Relaxed structures from a DFT study of these cases:
- a Si dangling bond (backed by two O and one Si) with added H near the interface of SiO2 on Si(111)
- a Si dangling bond (backed by two O and one Si) near the interface of SiO2 on Si(111)

They can include metastable forms and reference structures, such as a clean host or a free molecule. Learned potentials proposed many of the starting structures, and made any amorphous part.

A periodic cell (H7O85Si182, net moment 1 μB), relaxed in HSE06:
274
Lattice="11.5491 0 0 0 13.3358 0 -0.2515 0.7446 30.4363" pbc="T T T"
Si 9.542 3.62 0.559
Si 7.606 0.21 0.658
Si 11.44 0.285 0.7
Si 0.024 6.902 0.736
Si 3.751 6.931 0.738
Si 1.845 10.281 0.731
Si 5.601 10.337 0.689
Si 9.583 10.26 0.675
Si 3.777 0.395 0.793
Si 1.955 3.456 0.752
Si 5.673 3.6 0.835
Si 7.615 6.855 0.855
Si 7.646 2.467 1.408
Si 11.457 2.51 1.448
Si 7.586 9.17 1.354
Si 1.847 12.524 1.447
Si 1.891 5.721 1.489
Si 9.607 5.803 1.489
Si 11.486 9.138 1.495
Si 3.747 9.155 1.514
Si 5.669 12.525 1.509
Si 9.538 12.474 1.472
Si 5.657 5.819 1.587
Si 3.818 2.503 1.764
Si 7.645 2.475 3.795
Si 11.468 2.497 3.825
Si 9.584 5.802 3.845
Si 11.472 9.141 3.844
Si 7.615 9.159 3.755
Si 1.844 12.501 3.817
Si 9.545 12.479 3.826
Si 1.868 5.776 3.853
Si 5.683 5.822 3.917
Si 3.772 9.156 3.857
Si 5.689 12.499 3.861
Si 3.788 2.489 4.051
Si 9.553 1.364 4.609
Si 7.639 4.7 4.612
Si 1.851 8.019 4.605
Si 9.531 8.04 4.604
Si 5.706 8.062 4.626
Si 3.758 11.384 4.633
Si 7.617 11.363 4.602
Si 11.473 11.373 4.609
Si 1.82 1.365 4.664
Si 5.741 1.368 4.676
Si 3.774 4.722 4.73
Si 11.485 4.697 4.66
Si 1.829 1.36 7.019
Si 5.727 1.363 7.018
Si 9.55 1.362 6.966
Si 7.641 4.709 6.974
Si 11.481 4.705 7.012
Si 1.858 8.032 6.955
Si 9.544 8.037 6.979
Si 5.709 8.055 6.978
Si 3.768 11.381 6.992
Si 7.627 11.36 6.965
Si 11.471 11.371 6.966
Si 3.778 4.714 7.054
Si 1.838 10.25 7.746
Si 7.64 0.236 7.77
Si 11.453 0.243 7.786
Si 3.776 0.266 7.785
Si 1.846 3.588 7.791
Si 5.723 3.595 7.765
Si 9.549 3.579 7.762
Si -0.061 6.942 7.767
Si 3.781 6.946 7.77
Si 7.614 6.933 7.78
Si 5.697 10.271 7.769
Si 9.551 10.26 7.764
H 9.636 5.859 9.088
Si 9.544 3.537 10.107
Si 1.848 3.588 10.135
Si 5.73 3.593 10.108
Si 3.78 6.933 10.114
Si -0.009 6.966 10.127
Si 7.573 6.956 10.143
Si 1.837 10.247 10.099
Si 5.696 10.271 10.125
Si 9.553 10.263 10.13
Si 7.627 13.562 10.119
Si 11.453 13.569 10.142
Si 3.777 0.268 10.15
Si 9.554 5.818 10.746
Si 7.629 2.44 10.895
Si -0.083 2.463 10.895
Si 3.799 2.514 10.892
Si 1.878 5.808 10.922
Si 5.673 5.801 10.92
Si 3.763 9.153 10.879
Si 7.623 9.176 10.925
Si 1.841 12.458 10.883
Si 5.699 12.48 10.934
Si -0.081 9.161 10.956
Si 9.525 12.471 10.963
Si -0.08 2.479 13.232
Si 3.818 2.54 13.237
Si 7.66 2.454 13.237
Si 9.588 5.835 13.199
Si 3.762 9.154 13.216
Si 1.831 12.442 13.228
Si 1.885 5.814 13.278
Si 5.683 5.794 13.273
Si -0.095 9.137 13.327
Si 7.638 9.17 13.281
Si 5.705 12.485 13.298
Si 9.503 12.483 13.335
Si 1.889 1.367 13.842
Si 7.667 4.696 13.91
Si 5.694 8.044 13.945
Si 5.714 1.399 14.027
Si -0.055 4.703 14.007
Si 3.767 11.357 14.024
Si 9.572 1.383 14.115
Si 1.868 8.034 14.051
Si 9.513 8.011 14.117
Si 11.43 11.373 14.072
Si 3.769 4.723 14.19
Si 7.588 11.355 14.188
Si 1.932 1.345 16.124
Si 7.697 4.662 16.228
Si 5.69 8.044 16.259
Si 5.715 1.412 16.368
Si -0.021 4.716 16.357
Si 1.881 8.038 16.403
Si 3.737 11.344 16.368
Si 11.372 11.365 16.428
Si 9.605 1.409 16.504
Si 9.477 7.945 16.515
Si 3.771 4.735 16.63
Si 7.544 11.334 16.605
Si 3.799 13.583 17.03
Si 1.812 3.452 17.146
Si 5.803 3.646 17.147
Si 7.447 6.79 17.144
Si 1.764 10.275 17.093
Si 0.069 13.625 17.062
Si 9.616 3.682 17.225
Si -0.041 6.927 17.163
Si 7.611 13.644 17.171
Si 3.852 7.054 17.305
Si 5.554 10.156 17.271
Si 9.484 10.164 17.303
H 3.746 13.613 18.509
O 0.545 0.462 18.64
O 1.517 2.999 18.723
O 6.917 6.468 18.696
O 1.653 10.307 18.724
O 7.434 0.527 18.795
O 6.149 3.884 18.752
O 9.729 3.918 18.862
O 4.14 7.447 18.906
O 5.247 9.85 18.883
O 9.536 9.951 18.949
Si 1.199 1.637 19.543
Si 0.175 6.822 19.494
Si 6.568 5.178 19.641
H 1.222 5.844 19.864
Si 4.543 8.73 19.851
O 10.268 6.27 20.04
O 0.612 8.284 20.1
Si 1.62 9.562 20.146
O 7.982 11.68 20.097
Si 9.528 4.825 20.201
Si 8.032 13.286 20.162
O 2.546 1.106 20.257
Si 8.902 10.384 20.371
O 9.542 13.798 20.352
O 7.936 4.917 20.453
O 3.147 9.195 20.518
O 0.134 1.903 20.721
O 5.32 5.376 20.667
O 5.537 8.495 21.13
O 7.988 9.245 21.05
O 1.12 10.645 21.222
Si 10.645 0.893 21.438
O 10.059 10.717 21.423
O 7.198 13.811 21.404
O 4.765 1.391 21.546
O 10.134 4.151 21.516
Si 3.169 1.468 21.694
O -0.151 12.897 21.939
Si 6.716 9.158 22.047
Si -0.115 11.286 22.018
O 2.718 2.962 22.133
Si 5.194 5.509 22.276
Si 6.028 0.877 22.395
O 1.394 6.818 22.59
O 6.311 10.618 22.611
O 10.029 1.779 22.652
O 6.639 6.091 22.677
O 3.944 6.437 22.758
O 2.644 13.778 22.839
Si 10.435 3.345 22.867
H 0.612 7.223 22.964
O 5.125 4.102 23.067
O 0.426 3.443 23.243
O 5.579 12.972 23.292
O 6.593 2.001 23.389
O 7.115 8.398 23.441
Si 1.989 3.389 23.52
O 0.009 10.832 23.548
Si 2.557 6.339 23.611
Si 6.04 11.563 23.887
Si 7.031 6.888 24.008
Si 5.99 3.275 24.146
O 9.69 4.013 24.118
O 2.453 4.806 24.072
Si 2.268 0.703 24.4
O 8.426 6.322 24.63
O 2.342 2.292 24.651
O 0.752 13.594 24.672
O 7.222 4.058 24.803
O 4.817 11.048 24.799
O 7.329 11.752 24.861
H 9.859 13.101 24.89
O 2.37 7.144 25.013
Si 0.717 10.577 24.963
O 2.297 10.875 24.951
Si 8.644 4.757 25.063
O 5.806 6.628 25.056
O 0.581 9.017 25.298
O 3.306 13.244 25.345
O 5.019 2.862 25.367
Si 3.544 11.661 25.581
Si 11.114 13.061 25.636
O 0.007 11.545 26.042
Si 1.468 7.932 26.096
Si 7.532 11.974 26.455
O 9.093 4.643 26.612
Si 5.734 6.276 26.64
Si 5.088 3.261 26.931
O 8.933 11.298 26.906
O 7.508 13.537 26.85
O 5.794 4.715 27.033
O 0.341 7.13 26.964
O 10.975 13.963 26.955
O 7.038 7.031 27.171
O 2.465 8.584 27.193
O 3.76 11.45 27.173
O 4.365 6.808 27.271
O 6.358 11.247 27.259
O 3.637 3.325 27.608
O 5.92 2.135 27.72
O 8.487 2.408 27.803
O 10.934 3.148 27.801
O 10.627 9.371 27.795
O 1.572 1.782 27.932
Si 9.422 3.704 27.891
Si 7.301 1.354 27.962
Si -0.024 1.661 28.048
Si 3.755 8.082 28.028
O 4.876 9.234 28.04
Si 5.011 10.837 28.004
O 9.469 7.05 28.094
Si 10.905 7.786 28.078
Si 9.309 10.271 28.094
Si 7.974 7.627 28.303
O 8.071 9.236 28.258
Si 2.692 2.641 28.71
O 9.224 4.421 29.336
O 7.31 0.75 29.456
O 11.097 1.087 29.494
O 0.002 7.617 29.54
O 3.379 7.677 29.533
O 9.473 11.097 29.467
O 5.074 11.36 29.52
O 3.511 1.581 29.633
O 1.989 3.817 29.595
O 7.29 7.223 29.69
H 1.601 10.99 29.676
H 5.262 4.359 29.791
